Relaxed point defects in AcWO4Cl (P21/c)

Each is one defect in a periodic cell, named by the atoms that it adds and removes. Nearby atoms may have rearranged, and its site needn't be the most stable one. Unless it was free, the lattice is the bulk crystal's, which may come from another functional.

F in place of one O atom (Ac8Cl8FO31W8, charge +1), loosely relaxed in r2SCAN:
56
Lattice="-0.0184 5.9476 -8.1854 0.0184 5.9476 8.1854 9.8382 5.9476 0.0309" pbc="T T T"
Ac 2.051 7.779 -7.167
O 2.651 6.026 -5.345
O 5.256 10.318 -5.087
Ac 7.809 10.659 -5.091
Cl 9.554 13.36 -5.129
O 2.618 8.832 -4.874
W 3.522 10.4 -4.888
O 3.473 4.737 -3.256
O 7.184 8.975 -3.255
Cl 0.318 4.447 -3.087
Ac 1.983 7.177 -3.115
O 4.548 7.453 -3.045
O 3.419 10.679 -3.026
O 7.145 11.805 -2.888
W 6.297 7.469 -2.758
W 6.293 13.411 -2.772
W 3.581 4.497 -1.489
O 2.729 2.945 -1.171
O 2.664 8.822 -1.218
W 3.503 10.423 -1.082
O 5.27 4.503 -1.019
Cl 9.588 7.5 -0.977
O 6.417 7.766 -0.999
Ac 7.817 10.162 -0.987
O 5.253 10.48 -1.034
Cl 9.563 13.365 -1.037
O 6.416 13.703 -1.013
O 2.689 5.941 -0.902
O 2.627 11.987 -0.866
O 7.193 5.897 0.837
O 7.196 11.85 0.839
O 3.402 10.133 0.913
Cl 0.319 4.497 1.025
O 4.564 7.446 1.022
Ac 2.031 7.558 0.98
Cl 0.287 10.319 1.003
O 4.563 13.345 1.024
O 7.182 9.001 1.215
O 7.155 14.957 1.215
F 3.366 4.133 1.275
W 6.308 7.407 1.327
W 6.305 13.353 1.334
W 3.525 10.381 2.735
O 2.716 6.022 2.941
O 5.266 10.361 2.951
O 6.406 7.103 3.089
Ac 7.81 10.674 3.106
O 6.415 13.059 3.095
Cl 9.583 13.352 3.089
O 2.655 8.858 3.171
O 7.195 8.971 4.921
Cl 0.306 4.507 5.111
Ac 2.018 7.256 5.11
O 4.559 7.478 5.128
O 7.165 11.81 5.313
Ac 7.821 10.142 7.201

F in place of one O atom (Ac8Cl8FO31W8, charge -1), loosely relaxed in r2SCAN:
56
Lattice="-0.0184 5.9476 -8.1854 0.0184 5.9476 8.1854 9.8382 5.9476 0.0309" pbc="T T T"
Ac 2.065 7.684 -7.173
O 2.575 6.047 -5.299
O 5.301 10.31 -5.108
Ac 7.793 10.648 -5.087
Cl 9.502 13.365 -5.13
O 2.569 8.831 -4.923
W 3.546 10.399 -4.882
O 3.498 4.725 -3.231
O 7.205 8.964 -3.242
Cl 0.289 4.5 -3.081
Ac 2.002 7.3 -3.099
O 4.567 7.451 -3.047
O 3.463 10.629 -3.032
O 7.17 11.81 -2.902
W 6.308 7.463 -2.752
W 6.305 13.406 -2.773
W 3.567 4.496 -1.455
O 2.705 2.935 -1.189
O 2.572 8.821 -1.169
O 5.329 10.458 -1.06
O 5.28 4.497 -1.02
Cl 9.543 7.505 -1.021
O 6.42 7.735 -0.99
Ac 7.806 10.173 -0.991
W 3.554 10.439 -1.028
Cl 9.516 13.373 -1.012
O 6.413 13.69 -1.01
O 2.661 5.951 -0.902
O 2.529 12.007 -0.92
O 7.197 5.89 0.845
O 3.476 10.247 0.94
O 7.219 11.852 0.856
Cl 0.288 4.463 1.007
O 4.583 7.439 1.014
Ac 2.062 7.63 0.991
Cl 0.247 10.357 1.003
O 4.585 13.316 1.014
F 3.396 4.093 1.208
O 7.201 8.994 1.201
O 7.167 14.952 1.201
W 6.319 7.407 1.326
W 6.316 13.349 1.34
W 3.563 10.413 2.803
O 2.656 6.004 2.924
O 5.33 10.345 2.983
O 6.413 7.114 3.092
O 2.6 8.858 3.145
Ac 7.813 10.651 3.099
O 6.418 13.073 3.103
Cl 9.54 13.349 3.081
O 7.214 8.967 4.938
Cl 0.267 4.478 5.107
Ac 2.059 7.212 5.088
O 4.582 7.484 5.107
O 7.169 11.8 5.307
Ac 7.819 10.143 7.199

F in place of one O atom (Ac8Cl8FO31W8, atomic moments summing to 0.9 μB), loosely relaxed in r2SCAN:
56
Lattice="-0.0184 5.9476 -8.1854 0.0184 5.9476 8.1854 9.8382 5.9476 0.0309" pbc="T T T"
Ac 2.056 7.723 -7.183
O 2.638 6.035 -5.321
O 5.28 10.317 -5.101
Ac 7.803 10.656 -5.085
Cl 9.53 13.357 -5.13
O 2.589 8.824 -4.908
W 3.534 10.395 -4.901
O 3.478 4.746 -3.238
O 7.193 8.971 -3.249
Cl 0.303 4.487 -3.081
Ac 1.994 7.261 -3.099
O 4.561 7.452 -3.039
O 3.438 10.654 -3.048
O 7.156 11.81 -2.893
W 6.305 7.467 -2.751
W 6.3 13.413 -2.769
W 3.571 4.5 -1.473
O 2.721 2.943 -1.184
O 2.594 8.816 -1.191
W 3.541 10.424 -1.08
O 5.272 4.502 -1.02
Cl 9.563 7.504 -1.009
O 6.424 7.752 -0.991
Ac 7.814 10.167 -0.988
O 5.302 10.469 -1.047
Cl 9.531 13.366 -1.019
O 6.416 13.702 -1.009
O 2.679 5.944 -0.888
O 2.563 11.994 -0.894
O 7.198 5.895 0.841
O 7.206 11.853 0.849
O 3.432 10.167 0.933
Cl 0.3 4.475 1.017
O 4.575 7.441 1.021
Ac 2.044 7.597 0.979
Cl 0.269 10.341 1.012
O 4.577 13.332 1.018
F 3.385 4.107 1.241
O 7.185 9.002 1.213
O 7.163 14.956 1.211
W 6.315 7.407 1.328
W 6.312 13.353 1.341
W 3.536 10.39 2.751
O 2.681 6.014 2.921
O 5.286 10.362 2.972
O 6.411 7.109 3.091
Ac 7.815 10.667 3.103
O 6.417 13.064 3.102
Cl 9.565 13.351 3.09
O 2.64 8.864 3.174
O 7.204 8.972 4.927
Cl 0.281 4.479 5.106
Ac 2.043 7.199 5.108
O 4.573 7.488 5.118
O 7.169 11.805 5.312
Ac 7.82 10.145 7.203
